Relaxed structures from a DFT study of cyclo[CCCHCHCH] adsorbed on Si-terminated NbSi2(10-12)

They can include metastable forms and reference structures, such as a clean host or a free molecule. Learned potentials proposed many of the starting structures, and made any amorphous part.

A slab (C5H3Nb27Si60), relaxed in rev-vdW-DF2 with the first 45 atoms held:
95
Lattice="14.3393 0 0 -4.658 10.7008 0 0 0 25" pbc="T T F"
Si 10.837 1.617 6
Si 6.56 2.243 6.037
Si -0.275 5.184 6
Si 9.787 5.81 6.037
Si 2.952 8.751 6
Si -1.325 9.377 6.037
Si 13.782 0.504 6.487
Si 2.67 4.071 6.487
Si 5.897 7.638 6.487
Nb 8.364 0.541 6.881
Si 4.105 1.081 6.863
Nb 11.592 4.108 6.881
Si 7.332 4.648 6.863
Nb 0.479 7.674 6.881
Si 10.559 8.215 6.863
Nb 0.284 2.986 7.313
Nb 3.511 6.553 7.313
Nb 6.738 10.12 7.313
Nb 1.702 0.082 7.744
Nb 4.929 3.648 7.744
Nb 8.156 7.215 7.744
Si 9.119 3.031 7.763
Si -1.993 6.598 7.763
Si 1.234 10.165 7.763
Si 12.238 1.901 8.138
Si 1.126 5.468 8.138
Si 4.353 9.035 8.138
Si 6.803 2.023 8.588
Si 2.526 2.649 8.626
Si 10.03 5.59 8.588
Si 5.753 6.216 8.626
Si -1.082 9.157 8.588
Si 8.981 9.783 8.626
Si 9.748 0.911 9.076
Si -1.364 4.478 9.076
Si 1.863 8.045 9.076
Nb 4.331 0.947 9.47
Si 0.071 1.487 9.451
Nb 7.558 4.514 9.47
Si 3.298 5.054 9.451
Nb 10.785 8.081 9.47
Si 6.525 8.621 9.451
Nb 10.589 3.393 9.901
Nb -0.523 6.96 9.901
Nb 2.704 10.526 9.901
Nb 12.001 0.491 10.321
Si 5.067 3.409 10.328
Nb 0.891 4.053 10.318
Si 8.317 7.018 10.329
Si -2.805 10.549 10.335
Nb 4.127 7.639 10.376
Si 8.2 2.311 10.732
Si 11.447 5.875 10.707
Si 0.277 9.44 10.684
Si 6.055 6.005 11.072
Si 2.751 2.407 11.204
Si 12.847 3.066 11.182
Si 1.758 6.621 11.203
Si 9.185 9.56 11.251
Si 4.973 10.282 11.261
Si 8.976 4.91 11.593
Si -2.204 8.468 11.713
Si 5.742 1.343 11.806
Nb 0.317 1.366 12.036
Nb 3.531 4.889 12.029
Si 2.39 8.943 11.995
Nb 6.742 8.494 12.054
Si 10.466 1.911 12.19
Si -0.67 5.419 12.181
Nb 3.368 0.2 12.438
Nb 6.528 3.845 12.433
Nb 9.805 7.338 12.414
Nb 0.038 7.94 12.795
Nb 11.174 4.439 12.86
Si 12.335 0.155 12.958
Si 1.252 3.655 12.978
Nb 8.055 1.007 13.064
Si 5.19 6.492 13.241
Si 4.418 8.904 13.231
Si -3.709 9.761 13.243
Si 4.071 2.62 13.254
Si 7.601 6.149 13.325
Si 12.756 2.535 13.561
Si 8.846 3.53 13.559
Si 1.51 5.966 13.564
Si -2.205 6.815 13.571
Si 0.953 10.161 13.643
C 3.778 10.019 14.611
C 2.399 10.534 14.764
H 10.395 0.293 15.1
C 9.308 0.352 15.082
C 7.166 1.147 15.324
C 8.539 1.464 15.508
H 6.326 1.8 15.553
H 8.935 2.361 15.982

A slab (C5H3Nb27Si60), relaxed in rev-vdW-DF2 with the first 45 atoms held:
95
Lattice="14.3393 0 0 -4.658 10.7008 0 0 0 25" pbc="T T F"
Si 10.837 1.617 6
Si 6.56 2.243 6.037
Si -0.275 5.184 6
Si 9.787 5.81 6.037
Si 2.952 8.751 6
Si -1.325 9.377 6.037
Si 13.782 0.504 6.487
Si 2.67 4.071 6.487
Si 5.897 7.638 6.487
Nb 8.364 0.541 6.881
Si 4.105 1.081 6.863
Nb 11.592 4.108 6.881
Si 7.332 4.648 6.863
Nb 0.479 7.674 6.881
Si 10.559 8.215 6.863
Nb 0.284 2.986 7.313
Nb 3.511 6.553 7.313
Nb 6.738 10.12 7.313
Nb 1.702 0.082 7.744
Nb 4.929 3.648 7.744
Nb 8.156 7.215 7.744
Si 9.119 3.031 7.763
Si -1.993 6.598 7.763
Si 1.234 10.165 7.763
Si 12.238 1.901 8.138
Si 1.126 5.468 8.138
Si 4.353 9.035 8.138
Si 6.803 2.023 8.588
Si 2.526 2.649 8.626
Si 10.03 5.59 8.588
Si 5.753 6.216 8.626
Si -1.082 9.157 8.588
Si 8.981 9.783 8.626
Si 9.748 0.911 9.076
Si -1.364 4.478 9.076
Si 1.863 8.045 9.076
Nb 4.331 0.947 9.47
Si 0.071 1.487 9.451
Nb 7.558 4.514 9.47
Si 3.298 5.054 9.451
Nb 10.785 8.081 9.47
Si 6.525 8.621 9.451
Nb 10.589 3.393 9.901
Nb -0.523 6.96 9.901
Nb 2.704 10.526 9.901
Nb 12 0.496 10.319
Si 5.109 3.429 10.315
Nb 0.895 4.046 10.347
Si 8.31 6.993 10.318
Nb 4.122 7.626 10.303
Si -2.804 10.565 10.342
Si 8.21 2.305 10.711
Si 11.446 5.872 10.709
Si 0.341 9.438 10.709
Si 2.778 2.427 11.178
Si 12.845 3.092 11.188
Si 5.973 5.995 11.235
Si 1.708 6.633 11.181
Si 9.195 9.571 11.226
Si 4.953 10.203 11.179
Si 8.92 4.901 11.714
Si -2.174 8.468 11.7
Si 5.657 1.328 11.767
Nb 3.552 4.987 12.002
Nb 6.756 8.509 12.042
Nb 0.335 1.392 12.079
Si 10.44 1.897 12.174
Si 2.581 9.04 12.185
Si -0.66 5.433 12.271
Nb 6.581 3.763 12.426
Nb 9.802 7.34 12.398
Nb 3.298 0.222 12.47
Nb 7.949 0.885 12.865
Nb 11.175 4.452 12.856
Si 4.371 7.398 12.934
Nb 0.083 8.025 12.869
Si 12.336 0.135 12.969
Si 1.307 3.949 12.984
Si 4.2 2.768 13.216
Si 7.394 6.197 13.221
Si -3.742 9.725 13.239
Si 12.598 2.46 13.53
Si 8.911 3.282 13.586
Si 1.916 6.375 13.599
Si -2.197 6.868 13.599
Si 4.929 9.759 13.576
Si 1.058 10.376 13.593
C 1.523 2.39 14.062
C 2.905 1.833 14.211
C 0.835 2 15.251
C 2.922 1.105 15.432
H -0.178 2.301 15.521
H 3.79 0.587 15.84
C 1.662 1.196 16.046
H 1.377 0.733 16.989

A slab (C5H3Nb27Si60), relaxed in rev-vdW-DF2 with the first 45 atoms held:
95
Lattice="14.3393 0 0 -4.658 10.7008 0 0 0 25" pbc="T T F"
Si 10.837 1.617 6
Si 6.56 2.243 6.037
Si -0.275 5.184 6
Si 9.787 5.81 6.037
Si 2.952 8.751 6
Si -1.325 9.377 6.037
Si 13.782 0.504 6.487
Si 2.67 4.071 6.487
Si 5.897 7.638 6.487
Nb 8.364 0.541 6.881
Si 4.105 1.081 6.863
Nb 11.592 4.108 6.881
Si 7.332 4.648 6.863
Nb 0.479 7.674 6.881
Si 10.559 8.215 6.863
Nb 0.284 2.986 7.313
Nb 3.511 6.553 7.313
Nb 6.738 10.12 7.313
Nb 1.702 0.082 7.744
Nb 4.929 3.648 7.744
Nb 8.156 7.215 7.744
Si 9.119 3.031 7.763
Si -1.993 6.598 7.763
Si 1.234 10.165 7.763
Si 12.238 1.901 8.138
Si 1.126 5.468 8.138
Si 4.353 9.035 8.138
Si 6.803 2.023 8.588
Si 2.526 2.649 8.626
Si 10.03 5.59 8.588
Si 5.753 6.216 8.626
Si -1.082 9.157 8.588
Si 8.981 9.783 8.626
Si 9.748 0.911 9.076
Si -1.364 4.478 9.076
Si 1.863 8.045 9.076
Nb 4.331 0.947 9.47
Si 0.071 1.487 9.451
Nb 7.558 4.514 9.47
Si 3.298 5.054 9.451
Nb 10.785 8.081 9.47
Si 6.525 8.621 9.451
Nb 10.589 3.393 9.901
Nb -0.523 6.96 9.901
Nb 2.704 10.526 9.901
Nb 12.009 0.488 10.303
Si 5.081 3.42 10.337
Nb 0.882 4.063 10.303
Si 8.321 6.988 10.32
Nb 4.121 7.623 10.309
Si -2.804 10.559 10.318
Si 8.223 2.297 10.698
Si 11.452 5.867 10.719
Si 0.341 9.425 10.716
Si 4.961 10.183 11.13
Si 2.719 2.438 11.224
Si 12.826 3.061 11.18
Si 5.93 5.977 11.243
Si 1.718 6.625 11.187
Si 9.186 9.569 11.258
Si 5.716 1.311 11.649
Si 8.957 4.88 11.714
Si -2.168 8.466 11.718
Nb 0.316 1.387 12.033
Nb 3.532 4.933 12.038
Nb 6.769 8.517 12.023
Si 10.443 1.889 12.216
Si -0.659 5.472 12.228
Si 2.534 9.059 12.236
Nb 3.345 0.231 12.399
Nb 6.596 3.748 12.434
Nb 9.822 7.338 12.404
Nb 7.993 0.885 12.814
Si 12.252 0.264 12.935
Si 1.125 3.791 12.945
Nb 11.197 4.465 12.888
Nb 0.089 8.018 12.875
Si 4.352 7.317 12.952
Si 7.47 6.256 13.121
Si -3.663 9.786 13.202
Si 4.276 2.687 13.309
Si 4.934 9.678 13.49
Si 12.861 2.644 13.581
Si 1.681 6.143 13.584
Si -2.188 6.875 13.618
Si 8.934 3.265 13.714
Si 0.943 10.464 13.676
C 5.772 2.517 14.447
C 6.423 1.189 14.628
C 6.61 3.498 15.023
C 7.656 1.419 15.282
H 6.323 4.518 15.267
C 7.861 2.864 15.493
H 8.311 0.664 15.712
H 8.398 3.237 16.37

A slab (C5H3Nb27Si60), relaxed in rev-vdW-DF2 with the first 45 atoms held:
95
Lattice="14.3393 0 0 -4.658 10.7008 0 0 0 25" pbc="T T F"
Si 10.837 1.617 6
Si 6.56 2.243 6.037
Si -0.275 5.184 6
Si 9.787 5.81 6.037
Si 2.952 8.751 6
Si -1.325 9.377 6.037
Si 13.782 0.504 6.487
Si 2.67 4.071 6.487
Si 5.897 7.638 6.487
Nb 8.364 0.541 6.881
Si 4.105 1.081 6.863
Nb 11.592 4.108 6.881
Si 7.332 4.648 6.863
Nb 0.479 7.674 6.881
Si 10.559 8.215 6.863
Nb 0.284 2.986 7.313
Nb 3.511 6.553 7.313
Nb 6.738 10.12 7.313
Nb 1.702 0.082 7.744
Nb 4.929 3.648 7.744
Nb 8.156 7.215 7.744
Si 9.119 3.031 7.763
Si -1.993 6.598 7.763
Si 1.234 10.165 7.763
Si 12.238 1.901 8.138
Si 1.126 5.468 8.138
Si 4.353 9.035 8.138
Si 6.803 2.023 8.588
Si 2.526 2.649 8.626
Si 10.03 5.59 8.588
Si 5.753 6.216 8.626
Si -1.082 9.157 8.588
Si 8.981 9.783 8.626
Si 9.748 0.911 9.076
Si -1.364 4.478 9.076
Si 1.863 8.045 9.076
Nb 4.331 0.947 9.47
Si 0.071 1.487 9.451
Nb 7.558 4.514 9.47
Si 3.298 5.054 9.451
Nb 10.785 8.081 9.47
Si 6.525 8.621 9.451
Nb 10.589 3.393 9.901
Nb -0.523 6.96 9.901
Nb 2.704 10.526 9.901
Nb 12.003 0.499 10.309
Si 5.083 3.447 10.323
Nb 0.903 4.067 10.332
Si 8.312 6.993 10.317
Nb 4.119 7.625 10.325
Si -2.803 10.559 10.316
Si 8.235 2.298 10.699
Si 11.447 5.867 10.709
Si 0.338 9.433 10.686
Si 12.825 3.073 11.174
Si 1.697 6.598 11.212
Si 4.951 10.192 11.161
Si 2.721 2.44 11.312
Si 5.947 5.981 11.252
Si 9.162 9.551 11.252
Si 5.753 1.281 11.643
Si 8.945 4.901 11.7
Si -2.194 8.456 11.708
Nb 0.284 1.363 12.02
Nb 3.52 4.956 12.053
Nb 6.745 8.501 12.06
Si 10.454 1.914 12.213
Si 2.557 9.104 12.193
Si -0.675 5.505 12.255
Nb 3.357 0.183 12.385
Nb 6.619 3.742 12.373
Nb 9.803 7.333 12.41
Nb 0.083 8.073 12.835
Si 12.259 0.272 12.938
Nb 7.957 0.913 12.869
Nb 11.184 4.466 12.865
Si 0.889 3.767 12.977
Si 4.38 7.5 12.955
Si 4.293 2.613 13.221
Si 7.421 6.176 13.215
Si -3.69 9.775 13.197
Si 12.858 2.648 13.591
Si 8.92 3.32 13.608
Si -2.193 6.899 13.628
Si 5.071 9.934 13.579
Si 1.01 10.479 13.625
Si 2.163 6.797 13.697
C 2.211 4.42 14.138
C 3.522 3.876 14.347
C 2.014 5.477 15.191
C 4.115 4.553 15.478
H 1.031 5.63 15.647
H 5.125 4.364 15.843
C 3.22 5.448 16.006
H 3.38 6.085 16.875

A slab (C5H3Nb27Si60), relaxed in rev-vdW-DF2 with the first 45 atoms held:
95
Lattice="14.3393 0 0 -4.658 10.7008 0 0 0 25" pbc="T T F"
Si 10.837 1.617 6
Si 6.56 2.243 6.037
Si -0.275 5.184 6
Si 9.787 5.81 6.037
Si 2.952 8.751 6
Si -1.325 9.377 6.037
Si 13.782 0.504 6.487
Si 2.67 4.071 6.487
Si 5.897 7.638 6.487
Nb 8.364 0.541 6.881
Si 4.105 1.081 6.863
Nb 11.592 4.108 6.881
Si 7.332 4.648 6.863
Nb 0.479 7.674 6.881
Si 10.559 8.215 6.863
Nb 0.284 2.986 7.313
Nb 3.511 6.553 7.313
Nb 6.738 10.12 7.313
Nb 1.702 0.082 7.744
Nb 4.929 3.648 7.744
Nb 8.156 7.215 7.744
Si 9.119 3.031 7.763
Si -1.993 6.598 7.763
Si 1.234 10.165 7.763
Si 12.238 1.901 8.138
Si 1.126 5.468 8.138
Si 4.353 9.035 8.138
Si 6.803 2.023 8.588
Si 2.526 2.649 8.626
Si 10.03 5.59 8.588
Si 5.753 6.216 8.626
Si -1.082 9.157 8.588
Si 8.981 9.783 8.626
Si 9.748 0.911 9.076
Si -1.364 4.478 9.076
Si 1.863 8.045 9.076
Nb 4.331 0.947 9.47
Si 0.071 1.487 9.451
Nb 7.558 4.514 9.47
Si 3.298 5.054 9.451
Nb 10.785 8.081 9.47
Si 6.525 8.621 9.451
Nb 10.589 3.393 9.901
Nb -0.523 6.96 9.901
Nb 2.704 10.526 9.901
Nb 12.001 0.493 10.308
Si 5.085 3.427 10.346
Nb 0.886 4.066 10.307
Si 8.309 6.99 10.325
Nb 4.121 7.62 10.31
Si -2.809 10.554 10.314
Si 8.221 2.305 10.724
Si 11.444 5.873 10.71
Si 0.344 9.422 10.71
Si 2.718 2.434 11.211
Si 12.834 3.062 11.17
Si 1.721 6.633 11.193
Si 4.947 10.183 11.171
Si 5.952 5.981 11.271
Si 9.174 9.56 11.254
Si 5.719 1.303 11.633
Si 8.933 4.881 11.707
Si -2.177 8.458 11.714
Nb 0.316 1.383 12.031
Nb 3.535 4.937 12.036
Nb 6.758 8.511 12.038
Si 10.445 1.902 12.197
Si -0.652 5.471 12.223
Si 2.554 9.075 12.246
Nb 3.332 0.222 12.378
Nb 9.808 7.332 12.407
Nb 6.587 3.742 12.493
Si 12.251 0.252 12.938
Nb 7.957 0.924 12.89
Nb 11.199 4.449 12.86
Nb 0.081 8.017 12.867
Si 1.133 3.788 12.955
Si 4.384 7.346 12.95
Si 7.453 6.21 13.209
Si -3.678 9.777 13.196
Si 4.269 2.666 13.266
Si 12.85 2.627 13.57
Si 8.97 3.335 13.642
Si 1.671 6.141 13.587
Si -2.194 6.866 13.61
Si 4.966 9.783 13.568
Si 0.908 10.425 13.648
C 5.722 2.455 14.461
C 6.365 1.118 14.635
C 6.161 3.259 15.549
H 5.839 4.283 15.733
C 7.173 1.219 15.804
H 7.764 0.408 16.228
C 7.054 2.514 16.343
H 7.579 2.882 17.223
